Relaxed structures from a DFT study of N2H4 adsorbed on Mo(110) precovered with 1.7 (Cp) per nm²

They can include metastable forms and reference structures, such as a clean host or a free molecule. Learned potentials proposed many of the starting structures, and made any amorphous part.

A slab (C15H19Mo100N2), relaxed in rev-vdW-DF2 with the first 50 atoms held:
136
Lattice="13.6343 0 0 -4.5448 12.8545 0 0 0 22.5" pbc="T T F"
Mo 0 0 6
Mo 2.727 0 6
Mo 5.454 0 6
Mo 8.181 0 6
Mo 10.907 0 6
Mo -0.909 2.571 6
Mo 1.818 2.571 6
Mo 4.545 2.571 6
Mo 7.272 2.571 6
Mo 9.998 2.571 6
Mo -1.818 5.142 6
Mo 0.909 5.142 6
Mo 3.636 5.142 6
Mo 6.363 5.142 6
Mo 9.089 5.142 6
Mo -2.727 7.713 6
Mo 0 7.713 6
Mo 2.727 7.713 6
Mo 5.454 7.713 6
Mo 8.181 7.713 6
Mo -3.636 10.284 6
Mo -0.909 10.284 6
Mo 1.818 10.284 6
Mo 4.545 10.284 6
Mo 7.272 10.284 6
Mo 0.909 1.286 8.226
Mo 3.636 1.286 8.226
Mo 6.363 1.286 8.226
Mo 9.089 1.286 8.226
Mo 11.816 1.286 8.226
Mo 0 3.856 8.226
Mo 2.727 3.856 8.226
Mo 5.454 3.856 8.226
Mo 8.181 3.856 8.226
Mo 10.907 3.856 8.226
Mo -0.909 6.427 8.226
Mo 1.818 6.427 8.226
Mo 4.545 6.427 8.226
Mo 7.272 6.427 8.226
Mo 9.999 6.427 8.226
Mo -1.818 8.998 8.226
Mo 0.909 8.998 8.226
Mo 3.636 8.998 8.226
Mo 6.363 8.998 8.226
Mo 9.089 8.998 8.226
Mo -2.727 11.569 8.226
Mo 0 11.569 8.226
Mo 2.727 11.569 8.226
Mo 5.454 11.569 8.226
Mo 8.181 11.569 8.226
Mo 4.531 2.59 10.442
Mo 10.014 2.58 10.443
Mo 6.371 5.112 10.433
Mo -1.826 5.164 10.424
Mo 0.022 7.698 10.439
Mo 2.721 7.731 10.443
Mo 8.169 7.697 10.439
Mo 9.991 10.273 10.41
Mo -1.834 12.84 10.444
Mo 3.636 12.843 10.435
Mo 5.434 0.013 10.481
Mo 10.888 0.016 10.454
Mo 13.61 0.003 10.462
Mo 7.286 2.548 10.472
Mo -0.896 2.571 10.46
Mo 1.829 2.55 10.465
Mo 0.916 5.131 10.464
Mo 9.09 5.138 10.456
Mo 3.62 5.159 10.474
Mo -2.732 7.728 10.471
Mo 5.454 7.706 10.455
Mo -0.903 10.272 10.457
Mo 1.815 10.301 10.466
Mo 4.561 10.274 10.464
Mo 7.286 10.278 10.466
Mo 6.353 1.28 12.544
Mo 0.001 3.852 12.545
Mo 5.484 3.881 12.545
Mo 4.552 6.469 12.544
Mo -1.744 8.987 12.545
Mo 8.136 11.606 12.54
Mo 10.888 3.847 12.616
Mo 2.736 3.894 12.632
Mo -0.902 6.414 12.561
Mo 7.296 6.442 12.623
Mo 0.93 8.986 12.61
Mo 3.653 8.988 12.605
Mo 5.454 11.534 12.56
Mo -2.706 11.588 12.573
Mo 2.719 11.552 12.568
Mo 0.903 1.248 12.7
Mo 9.073 1.24 12.702
Mo 3.642 1.329 12.717
Mo 11.811 1.327 12.707
Mo 8.218 3.823 12.671
Mo 1.784 6.477 12.691
Mo 9.977 6.458 12.662
Mo 6.378 8.959 12.709
Mo 9.12 9.041 12.669
Mo -0.038 11.559 12.713
C 11.038 2.676 14.644
C 8.38 6.749 14.649
C 7.169 7.642 14.645
C -1.629 11.772 14.642
C -2.869 12.623 14.638
C 8.65 2.647 14.748
C 9.817 3.558 14.653
C 9.558 7.647 14.727
C 7.678 9.033 14.73
C 2.133 1.175 14.75
C 10.544 1.282 14.753
C -0.483 12.705 14.753
C 3.571 1.202 14.94
C 9.111 1.291 14.94
N 2.699 4.541 14.866
H 3.706 4.769 14.932
N 1.98 5.812 14.88
C 9.115 9.012 14.904
H 7.68 2.964 15.144
H 0.988 5.604 15.069
H 10.526 7.323 15.124
H 7.08 9.851 15.143
H 11.152 0.469 15.161
H 1.487 1.954 15.172
H 11.901 2.988 15.24
H -1.628 10.849 15.23
H -3.73 12.293 15.229
H 0.48 12.402 15.179
H 9.847 4.453 15.282
H 8.347 5.858 15.283
H 6.311 7.348 15.255
H 8.542 0.496 15.418
H 9.693 9.793 15.395
H 4.122 1.979 15.47
H 2.351 6.454 15.594
H 2.422 3.947 15.663

A slab (C15H19Mo100N2), relaxed in rev-vdW-DF2 with the first 50 atoms held:
136
Lattice="13.6343 0 0 -4.5448 12.8545 0 0 0 22.5" pbc="T T F"
Mo 0 0 6
Mo 2.727 0 6
Mo 5.454 0 6
Mo 8.181 0 6
Mo 10.907 0 6
Mo -0.909 2.571 6
Mo 1.818 2.571 6
Mo 4.545 2.571 6
Mo 7.272 2.571 6
Mo 9.998 2.571 6
Mo -1.818 5.142 6
Mo 0.909 5.142 6
Mo 3.636 5.142 6
Mo 6.363 5.142 6
Mo 9.089 5.142 6
Mo -2.727 7.713 6
Mo 0 7.713 6
Mo 2.727 7.713 6
Mo 5.454 7.713 6
Mo 8.181 7.713 6
Mo -3.636 10.284 6
Mo -0.909 10.284 6
Mo 1.818 10.284 6
Mo 4.545 10.284 6
Mo 7.272 10.284 6
Mo 0.909 1.286 8.226
Mo 3.636 1.286 8.226
Mo 6.363 1.286 8.226
Mo 9.089 1.286 8.226
Mo 11.816 1.286 8.226
Mo 0 3.856 8.226
Mo 2.727 3.856 8.226
Mo 5.454 3.856 8.226
Mo 8.181 3.856 8.226
Mo 10.907 3.856 8.226
Mo -0.909 6.427 8.226
Mo 1.818 6.427 8.226
Mo 4.545 6.427 8.226
Mo 7.272 6.427 8.226
Mo 9.999 6.427 8.226
Mo -1.818 8.998 8.226
Mo 0.909 8.998 8.226
Mo 3.636 8.998 8.226
Mo 6.363 8.998 8.226
Mo 9.089 8.998 8.226
Mo -2.727 11.569 8.226
Mo 0 11.569 8.226
Mo 2.727 11.569 8.226
Mo 5.454 11.569 8.226
Mo 8.181 11.569 8.226
Mo 2.731 0.016 10.448
Mo 10.904 0.032 10.439
Mo 7.255 2.562 10.443
Mo 12.725 2.558 10.437
Mo 0.925 5.155 10.444
Mo 9.092 5.155 10.438
Mo 2.736 7.719 10.41
Mo 4.561 10.298 10.438
Mo 7.273 10.296 10.449
Mo 0.917 12.832 10.428
Mo 8.183 0.001 10.457
Mo 1.804 2.586 10.469
Mo 4.531 2.57 10.461
Mo 9.983 2.59 10.476
Mo -1.8 5.13 10.483
Mo 3.658 5.135 10.463
Mo 6.378 5.123 10.451
Mo -0.009 7.725 10.459
Mo 5.438 7.718 10.466
Mo 8.16 7.721 10.457
Mo 10.913 7.693 10.469
Mo -3.619 10.272 10.459
Mo -0.931 10.297 10.452
Mo 1.826 10.266 10.468
Mo -4.532 12.842 10.468
Mo 10.914 3.866 12.545
Mo 4.588 6.387 12.542
Mo 0.016 11.589 12.536
Mo 0.924 1.233 12.575
Mo 3.618 1.276 12.569
Mo 6.379 1.289 12.618
Mo 11.818 1.27 12.557
Mo 1.793 6.401 12.574
Mo 9.988 6.435 12.574
Mo 7.264 6.456 12.555
Mo 0.845 9.02 12.553
Mo 9.029 8.993 12.556
Mo 8.202 11.534 12.583
Mo 5.439 11.554 12.62
Mo 9.052 1.317 12.67
Mo -0.017 3.816 12.716
Mo 5.455 3.809 12.707
Mo 2.727 3.884 12.707
Mo 8.194 3.898 12.701
Mo -0.874 6.435 12.716
Mo -1.769 8.966 12.695
Mo 3.607 8.953 12.671
Mo 6.344 9.041 12.716
Mo 2.758 11.537 12.661
Mo -2.776 11.581 12.688
C 6.228 2.452 14.647
C 1.968 5.325 14.633
C 0.734 6.189 14.639
C 5.573 10.364 14.649
C 7.446 1.567 14.656
C 5.066 8.972 14.741
C 3.185 10.355 14.73
C 4.361 11.255 14.65
C 8.616 2.472 14.755
C 6.727 3.845 14.754
C 1.496 3.924 14.757
C -0.42 5.263 14.758
C 8.159 3.829 14.942
C 0.062 3.911 14.948
C 3.629 8.992 14.91
N -2.289 9.539 14.856
N -2.35 11.001 14.854
H 10.381 9.197 14.998
H 2.215 10.681 15.12
H -1.4 11.348 15.055
H 5.365 2.143 15.244
H 9.582 2.15 15.159
H 2.118 3.125 15.173
H 6.122 4.661 15.162
H -1.381 5.571 15.182
H 2.832 5.651 15.223
H 0.749 7.108 15.235
H 5.665 8.156 15.156
H 7.412 0.671 15.282
H 6.434 10.663 15.253
H 4.393 12.146 15.284
H 8.733 4.622 15.418
H 3.05 8.21 15.4
H -0.489 3.12 15.452
H -1.69 9.188 15.618
H -3.004 11.357 15.567

A slab (C15H19Mo100N2), relaxed in rev-vdW-DF2 with the first 50 atoms held:
136
Lattice="13.6343 0 0 -4.5448 12.8545 0 0 0 22.5" pbc="T T F"
Mo 0 0 6
Mo 2.727 0 6
Mo 5.454 0 6
Mo 8.181 0 6
Mo 10.907 0 6
Mo -0.909 2.571 6
Mo 1.818 2.571 6
Mo 4.545 2.571 6
Mo 7.272 2.571 6
Mo 9.998 2.571 6
Mo -1.818 5.142 6
Mo 0.909 5.142 6
Mo 3.636 5.142 6
Mo 6.363 5.142 6
Mo 9.089 5.142 6
Mo -2.727 7.713 6
Mo 0 7.713 6
Mo 2.727 7.713 6
Mo 5.454 7.713 6
Mo 8.181 7.713 6
Mo -3.636 10.284 6
Mo -0.909 10.284 6
Mo 1.818 10.284 6
Mo 4.545 10.284 6
Mo 7.272 10.284 6
Mo 0.909 1.286 8.226
Mo 3.636 1.286 8.226
Mo 6.363 1.286 8.226
Mo 9.089 1.286 8.226
Mo 11.816 1.286 8.226
Mo 0 3.856 8.226
Mo 2.727 3.856 8.226
Mo 5.454 3.856 8.226
Mo 8.181 3.856 8.226
Mo 10.907 3.856 8.226
Mo -0.909 6.427 8.226
Mo 1.818 6.427 8.226
Mo 4.545 6.427 8.226
Mo 7.272 6.427 8.226
Mo 9.999 6.427 8.226
Mo -1.818 8.998 8.226
Mo 0.909 8.998 8.226
Mo 3.636 8.998 8.226
Mo 6.363 8.998 8.226
Mo 9.089 8.998 8.226
Mo -2.727 11.569 8.226
Mo 0 11.569 8.226
Mo 2.727 11.569 8.226
Mo 5.454 11.569 8.226
Mo 8.181 11.569 8.226
Mo 5.462 0.022 10.438
Mo -0.9 2.575 10.435
Mo 7.302 2.572 10.436
Mo 9.08 5.136 10.435
Mo -2.719 7.732 10.443
Mo 2.736 7.716 10.43
Mo 5.458 7.722 10.449
Mo -0.903 10.293 10.411
Mo 4.517 10.282 10.431
Mo 6.359 12.833 10.443
Mo 8.183 0.001 10.457
Mo 13.614 0.014 10.456
Mo 1.834 2.55 10.457
Mo 4.542 2.581 10.457
Mo 10.019 2.56 10.475
Mo 0.908 5.135 10.482
Mo 3.612 5.149 10.464
Mo 6.357 5.142 10.46
Mo 11.8 5.155 10.477
Mo 0.019 7.707 10.463
Mo 8.198 7.704 10.468
Mo 1.801 10.29 10.476
Mo 7.277 10.273 10.46
Mo 9.985 10.304 10.462
Mo -1.808 12.84 10.469
Mo -0.01 3.843 12.55
Mo 10.908 3.859 12.544
Mo -2.777 11.596 12.538
Mo 0.926 1.291 12.558
Mo 6.355 1.263 12.618
Mo 8.177 3.848 12.559
Mo 5.459 3.888 12.562
Mo 4.554 6.445 12.565
Mo 7.232 6.422 12.575
Mo 0.945 8.926 12.555
Mo -1.835 8.965 12.576
Mo 3.645 8.987 12.573
Mo 6.362 8.967 12.568
Mo 5.45 11.58 12.613
Mo 3.678 1.298 12.705
Mo 9.128 1.261 12.669
Mo 11.84 1.308 12.707
Mo 2.771 3.834 12.691
Mo -0.94 6.444 12.702
Mo 9.957 6.4 12.715
Mo 1.799 6.452 12.698
Mo 9.115 9.014 12.704
Mo -0.035 11.527 12.672
Mo 2.683 11.579 12.664
Mo 8.137 11.556 12.707
C 6.431 0.136 14.645
C 5.193 0.994 14.641
C -1.698 7.892 14.639
C -2.919 8.773 14.636
C 6.602 11.811 14.649
C 4.042 0.058 14.726
C -2.197 6.497 14.747
C 1.42 11.584 14.729
C 5.36 12.659 14.659
C 10.361 1.211 14.758
C 9.547 7.869 14.76
C 7.745 12.749 14.758
C 11.792 1.238 14.948
N 2.713 4.519 14.885
N 1.988 5.794 14.882
C 10.003 6.51 14.946
C -0.016 11.561 14.905
H 3.714 4.746 15.006
H 3.071 0.354 15.136
H 1.001 5.58 15.086
H 2.039 10.777 15.134
H 9.731 2.013 15.157
H -1.598 5.682 15.168
H -0.839 8.205 15.242
H 8.586 8.193 15.173
H -2.895 9.698 15.222
H 6.6 10.889 15.238
H 8.717 12.455 15.164
H 7.262 0.459 15.278
H 5.202 1.898 15.257
H 4.523 12.322 15.277
H 12.343 2.046 15.425
H 9.437 5.729 15.449
H -0.568 10.764 15.402
H 2.393 3.907 15.649
H 2.364 6.443 15.588

A slab (C15H19Mo100N2), relaxed in rev-vdW-DF2 with the first 50 atoms held:
136
Lattice="13.6343 0 0 -4.5448 12.8545 0 0 0 22.5" pbc="T T F"
Mo 0 0 6
Mo 2.727 0 6
Mo 5.454 0 6
Mo 8.181 0 6
Mo 10.907 0 6
Mo -0.909 2.571 6
Mo 1.818 2.571 6
Mo 4.545 2.571 6
Mo 7.272 2.571 6
Mo 9.998 2.571 6
Mo -1.818 5.142 6
Mo 0.909 5.142 6
Mo 3.636 5.142 6
Mo 6.363 5.142 6
Mo 9.089 5.142 6
Mo -2.727 7.713 6
Mo 0 7.713 6
Mo 2.727 7.713 6
Mo 5.454 7.713 6
Mo 8.181 7.713 6
Mo -3.636 10.284 6
Mo -0.909 10.284 6
Mo 1.818 10.284 6
Mo 4.545 10.284 6
Mo 7.272 10.284 6
Mo 0.909 1.286 8.226
Mo 3.636 1.286 8.226
Mo 6.363 1.286 8.226
Mo 9.089 1.286 8.226
Mo 11.816 1.286 8.226
Mo 0 3.856 8.226
Mo 2.727 3.856 8.226
Mo 5.454 3.856 8.226
Mo 8.181 3.856 8.226
Mo 10.907 3.856 8.226
Mo -0.909 6.427 8.226
Mo 1.818 6.427 8.226
Mo 4.545 6.427 8.226
Mo 7.272 6.427 8.226
Mo 9.999 6.427 8.226
Mo -1.818 8.998 8.226
Mo 0.909 8.998 8.226
Mo 3.636 8.998 8.226
Mo 6.363 8.998 8.226
Mo 9.089 8.998 8.226
Mo -2.727 11.569 8.226
Mo 0 11.569 8.226
Mo 2.727 11.569 8.226
Mo 5.454 11.569 8.226
Mo 8.181 11.569 8.226
Mo 10.91 0.006 10.432
Mo 7.261 2.549 10.421
Mo 0.921 5.134 10.443
Mo 6.362 5.134 10.442
Mo 9.081 5.135 10.441
Mo -2.718 7.72 10.448
Mo 2.72 7.713 10.416
Mo -0.913 10.274 10.446
Mo 4.535 10.273 10.445
Mo 9.984 10.266 10.422
Mo -1.821 12.839 10.444
Mo 5.453 0.003 10.484
Mo -0.909 2.569 10.468
Mo 1.826 2.552 10.467
Mo 4.532 2.589 10.456
Mo 9.994 2.568 10.459
Mo 11.803 5.146 10.465
Mo 3.621 5.159 10.463
Mo 0.019 7.703 10.46
Mo 5.465 7.704 10.456
Mo 8.183 7.714 10.484
Mo 1.801 10.292 10.46
Mo 7.255 10.299 10.47
Mo 3.654 12.843 10.47
Mo 9.086 12.848 10.457
Mo 6.412 1.325 12.543
Mo 5.466 3.892 12.548
Mo 4.598 6.429 12.547
Mo 9.099 9.055 12.545
Mo 9.109 1.315 12.553
Mo 11.831 1.304 12.575
Mo -0.016 3.861 12.564
Mo 2.716 3.896 12.629
Mo 8.198 3.889 12.6
Mo -0.868 6.404 12.56
Mo -1.793 8.989 12.559
Mo 0.886 9.008 12.577
Mo 3.656 9.03 12.601
Mo -2.703 11.58 12.593
Mo 8.199 11.596 12.553
Mo 0.924 1.246 12.708
Mo 3.648 1.327 12.717
Mo 10.873 3.867 12.717
Mo 7.277 6.406 12.71
Mo 1.817 6.466 12.657
Mo 10.028 6.461 12.712
Mo 6.317 9.008 12.698
Mo 2.743 11.529 12.697
Mo -0.02 11.563 12.709
Mo 5.48 11.609 12.698
C 8.058 4.991 14.645
C 4.747 9.277 14.649
C 3.516 10.146 14.65
C -1.623 11.796 14.644
C 9.29 4.124 14.656
C -2.858 12.654 14.656
C -0.471 12.725 14.745
C 2.149 1.2 14.763
C 10.443 5.045 14.768
C 8.535 6.391 14.757
C 5.904 10.197 14.759
C 3.995 11.543 14.76
C 3.59 1.224 14.937
N 2.689 4.549 14.86
H 3.7 4.771 14.91
N 1.98 5.821 14.865
C 9.969 6.399 14.945
C 5.428 11.548 14.943
H 0.977 5.611 14.998
H 1.508 1.982 15.185
H 7.193 4.67 15.234
H 11.408 4.732 15.176
H 7.917 7.192 15.174
H 4.738 8.357 15.242
H 2.65 9.826 15.237
H 6.872 9.889 15.167
H -1.626 10.873 15.231
H -3.72 12.324 15.244
H 0.49 12.421 15.172
H 3.381 12.353 15.165
H 9.275 3.207 15.252
H 10.527 7.193 15.438
H 5.994 12.351 15.411
H 4.146 1.996 15.467
H 2.315 6.444 15.615
H 2.412 3.96 15.661
